Relaxed structures: P63/mmc AuSn(10-10) on Cmcm HfTe5(010)

7 cells of AuSn(10-10) on 3 of HfTe5(010), with [1-21-6] along [100]; the film is strained by +0.8% and −3.9% in the plane and +2.0% along its normal. The learned potential PET-MAD placed the film on the substrate, for up to three pairs of terminations. DFT then relaxed up to 6 Å on each side of the interface, with the rest of the substrate held and the rest of the film rigid, and the same atoms of each slab alone.

The interface (56 Au, 12 Hf, 56 Sn and 60 Te atoms), relaxed in r2SCAN+rVV10:
184
Lattice="11.9834 0 0 0 13.7101 0 0 0 43.2" pbc="T T F"
Te 1.99 4.798 7.447
Te 5.984 4.798 7.447
Te 9.979 4.798 7.447
Te 1.994 2.042 7.457
Te 5.989 2.042 7.457
Te 9.983 2.042 7.457
Te 0 10.295 8.784
Te 3.994 10.295 8.784
Te 7.989 10.295 8.784
Hf 3.989 3.43 9.137
Hf 7.983 3.43 9.137
Hf 11.978 3.43 9.137
Te 1.991 7.726 9.481
Te 5.986 7.726 9.481
Te 9.98 7.726 9.481
Te 1.989 12.84 9.482
Te 5.984 12.84 9.482
Te 9.978 12.84 9.482
Te 3.992 0.887 10.679
Te 7.986 0.887 10.679
Te 11.981 0.887 10.679
Te 3.987 5.972 10.678
Te 7.981 5.972 10.678
Te 11.976 5.972 10.678
Hf 1.999 10.283 10.99
Hf 5.994 10.283 10.99
Hf 9.988 10.283 10.99
Te 1.993 3.442 11.329
Te 5.987 3.442 11.329
Te 9.982 3.442 11.329
Te 0 8.903 12.673
Te 3.994 8.903 12.673
Te 7.989 8.903 12.673
Te 0 11.662 12.673
Te 3.994 11.662 12.673
Te 7.989 11.662 12.673
Te 0 2.048 14.779
Te 3.994 2.048 14.779
Te 7.989 2.048 14.779
Te 0 4.807 14.779
Te 3.994 4.807 14.779
Te 7.989 4.807 14.779
Te 10.045 10.209 16.115
Te 1.987 10.261 16.078
Te 5.95 10.317 16.132
Hf 1.994 3.426 16.362
Hf 5.988 3.423 16.446
Hf 9.992 3.431 16.45
Te 7.942 12.809 16.73
Te 11.966 12.781 16.715
Te 0.031 7.702 16.811
Te 3.985 7.75 16.754
Te 8.057 7.764 16.754
Te 3.968 12.826 16.76
Te 1.984 0.974 17.885
Te 6.007 0.906 18.005
Te 9.999 0.891 17.963
Te 1.989 5.839 17.957
Te 9.966 5.928 18.032
Te 5.982 5.96 17.98
Hf 8.025 10.299 18.233
Hf 0.107 10.253 18.324
Hf 3.855 10.304 18.312
Te 3.975 3.336 18.653
Te 7.985 3.417 18.68
Te 0.017 3.453 18.658
Te 5.974 8.839 19.736
Te 10.027 11.764 19.81
Te 1.998 11.991 19.825
Te 2.018 8.596 19.877
Te 5.984 11.637 19.946
Te 10.019 8.974 20.025
Sn 3.348 0.506 21.943
Sn 10.178 2.549 21.896
Sn 4.915 4.49 21.909
Sn 11.789 6.443 21.898
Sn 1.641 10.35 22.221
Sn 8.382 12.357 22.316
Sn 6.702 8.35 22.519
Au 2.828 2.927 23.134
Au 8.018 1.155 23.193
Au 5.472 2.1 23.172
Au 0.324 4.044 23.172
Au 9.699 4.958 23.179
Au 7.105 5.797 23.221
Au 10.62 0.221 23.35
Au 11.408 8.906 23.331
Au 4.489 6.813 23.362
Au 1.908 7.739 23.354
Au 8.864 9.9 23.442
Au 3.738 11.879 23.398
Au 1.163 12.895 23.4
Au 6.24 10.843 23.539
Sn 0.743 1.649 24.516
Sn 7.61 3.488 24.51
Sn 2.435 5.317 24.514
Sn 9.342 7.355 24.497
Sn 4.055 9.316 24.503
Sn 10.975 11.416 24.524
Sn 5.849 13.399 24.521
Sn 4.12 2.498 25.7
Sn 10.983 4.45 25.721
Sn 9.229 0.569 25.798
Sn 5.864 6.361 25.807
Sn 0.691 8.351 25.836
Sn 2.419 12.316 25.871
Sn 7.579 10.337 25.956
Au 6.258 3.899 27.043
Au 7.988 7.842 27.047
Au 5.398 8.833 27.048
Au 4.557 0.062 27.054
Au 1.988 1.067 27.069
Au 11.398 1.998 27.06
Au 8.854 3.035 27.061
Au 3.71 4.936 27.081
Au 1.146 5.899 27.057
Au 10.553 6.893 27.056
Au 2.854 9.84 27.075
Au 0.273 10.814 27.051
Au 9.715 11.835 27.078
Au 7.114 12.81 27.085
Sn 6.7 1.516 28.365
Sn 1.564 3.474 28.365
Sn 8.412 5.433 28.365
Sn 3.276 7.391 28.365
Sn 10.123 9.35 28.365
Sn 4.988 11.309 28.365
Sn 11.835 13.267 28.365
Sn 3.275 0.534 29.564
Sn 10.122 2.493 29.564
Sn 4.987 4.451 29.564
Sn 11.834 6.41 29.564
Sn 6.698 8.369 29.564
Sn 1.563 10.327 29.564
Sn 8.41 12.286 29.564
Au 10.554 0.045 30.878
Au 7.985 1.025 30.878
Au 5.418 2.004 30.878
Au 2.849 2.984 30.878
Au 0.282 3.962 30.878
Au 9.697 4.943 30.878
Au 7.13 5.921 30.878
Au 4.561 6.901 30.878
Au 1.994 7.88 30.878
Au 11.409 8.86 30.878
Au 8.842 9.838 30.878
Au 6.273 10.818 30.878
Au 3.706 11.797 30.878
Au 1.137 12.777 30.878
Sn 0.709 1.516 32.12
Sn 7.557 3.475 32.12
Sn 2.421 5.434 32.12
Sn 9.269 7.392 32.12
Sn 4.133 9.351 32.12
Sn 10.981 11.309 32.12
Sn 5.845 13.268 32.12
Sn 9.277 0.551 33.425
Sn 4.141 2.51 33.425
Sn 10.989 4.468 33.425
Sn 5.853 6.427 33.425
Sn 0.717 8.386 33.425
Sn 7.565 10.344 33.425
Sn 2.429 12.303 33.425
Au 4.552 0.041 34.619
Au 2.02 1.065 34.614
Au 11.4 1.999 34.619
Au 8.868 3.023 34.614
Au 6.264 3.958 34.619
Au 3.732 4.982 34.614
Au 1.128 5.916 34.619
Au 10.58 6.94 34.614
Au 7.976 7.875 34.619
Au 5.444 8.899 34.614
Au 2.84 9.834 34.619
Au 0.308 10.857 34.614
Au 9.688 11.792 34.619
Au 7.156 12.816 34.614
Sn 6.709 1.531 35.845
Sn 1.573 3.49 35.845
Sn 8.421 5.448 35.845
Sn 3.285 7.407 35.845
Sn 10.133 9.365 35.845
Sn 4.997 11.324 35.845
Sn 11.845 13.283 35.845

The strained slab of P63/mmc AuSn(10-10) alone (56 Au and 56 Sn atoms), relaxed in r2SCAN+rVV10:
112
Lattice="11.9834 0 0 0 13.7101 0 0 0 26.88" pbc="T T F"
Sn 3.288 0.591 6.544
Sn 10.142 2.549 6.545
Sn 4.999 4.509 6.545
Sn 11.848 6.467 6.544
Sn 6.716 8.425 6.544
Sn 1.573 10.385 6.545
Sn 8.428 12.342 6.544
Au 10.58 0.127 7.792
Au 7.984 1.056 7.78
Au 5.444 2.086 7.79
Au 2.849 3.016 7.781
Au 0.311 4.049 7.792
Au 9.695 4.971 7.784
Au 7.155 6.002 7.79
Au 4.562 6.937 7.78
Au 2.022 7.964 7.792
Au 11.407 8.888 7.784
Au 8.868 9.92 7.791
Au 6.273 10.851 7.78
Au 3.732 11.88 7.791
Au 1.137 12.811 7.781
Sn 0.723 1.57 8.953
Sn 7.57 3.525 8.954
Sn 2.439 5.487 8.954
Sn 9.282 7.442 8.954
Sn 4.149 9.405 8.955
Sn 10.996 11.36 8.953
Sn 5.859 13.32 8.955
Sn 9.257 0.545 10.287
Sn 4.121 2.504 10.287
Sn 10.969 4.462 10.289
Sn 5.833 6.421 10.287
Sn 0.698 8.379 10.289
Sn 7.545 10.338 10.287
Sn 2.409 12.297 10.288
Au 4.555 0.043 11.53
Au 1.977 1.043 11.53
Au 11.403 2.001 11.53
Au 8.825 3.001 11.531
Au 6.268 3.96 11.53
Au 3.689 4.959 11.532
Au 1.132 5.918 11.529
Au 10.537 6.918 11.532
Au 7.98 7.878 11.53
Au 5.401 8.877 11.531
Au 2.843 9.837 11.531
Au 0.265 10.836 11.531
Au 9.691 11.794 11.53
Au 7.113 12.794 11.53
Sn 6.688 1.52 12.833
Sn 1.552 3.479 12.833
Sn 8.4 5.437 12.833
Sn 3.264 7.396 12.833
Sn 10.112 9.354 12.833
Sn 4.976 11.313 12.833
Sn 11.824 13.272 12.833
Sn 3.263 0.538 14.032
Sn 10.111 2.497 14.032
Sn 4.975 4.456 14.032
Sn 11.823 6.414 14.032
Sn 6.687 8.373 14.032
Sn 1.551 10.332 14.032
Sn 8.399 12.29 14.032
Au 10.542 0.05 15.347
Au 7.974 1.03 15.346
Au 5.407 2.008 15.347
Au 2.838 2.988 15.346
Au 0.271 3.967 15.347
Au 9.686 4.947 15.346
Au 7.119 5.925 15.347
Au 4.55 6.905 15.346
Au 1.983 7.884 15.347
Au 11.398 8.864 15.346
Au 8.831 9.843 15.347
Au 6.262 10.823 15.346
Au 3.695 11.801 15.347
Au 1.126 12.781 15.346
Sn 0.698 1.521 16.589
Sn 7.546 3.479 16.589
Sn 2.41 5.438 16.589
Sn 9.258 7.397 16.589
Sn 4.122 9.355 16.589
Sn 10.969 11.314 16.589
Sn 5.834 13.272 16.589
Sn 9.265 0.556 17.893
Sn 4.13 2.514 17.893
Sn 10.977 4.473 17.893
Sn 5.842 6.431 17.893
Sn 0.706 8.39 17.893
Sn 7.554 10.349 17.893
Sn 2.418 12.307 17.893
Au 4.541 0.045 19.087
Au 2.009 1.069 19.082
Au 11.388 2.003 19.087
Au 8.856 3.027 19.082
Au 6.253 3.962 19.087
Au 3.721 4.986 19.082
Au 1.117 5.921 19.087
Au 10.568 6.945 19.082
Au 7.964 7.879 19.087
Au 5.433 8.903 19.082
Au 2.829 9.838 19.087
Au 0.297 10.862 19.082
Au 9.676 11.796 19.087
Au 7.144 12.82 19.082
Sn 6.698 1.535 20.313
Sn 1.562 3.494 20.313
Sn 8.41 5.452 20.313
Sn 3.274 7.411 20.313
Sn 10.122 9.37 20.313
Sn 4.986 11.328 20.313
Sn 11.834 13.287 20.313
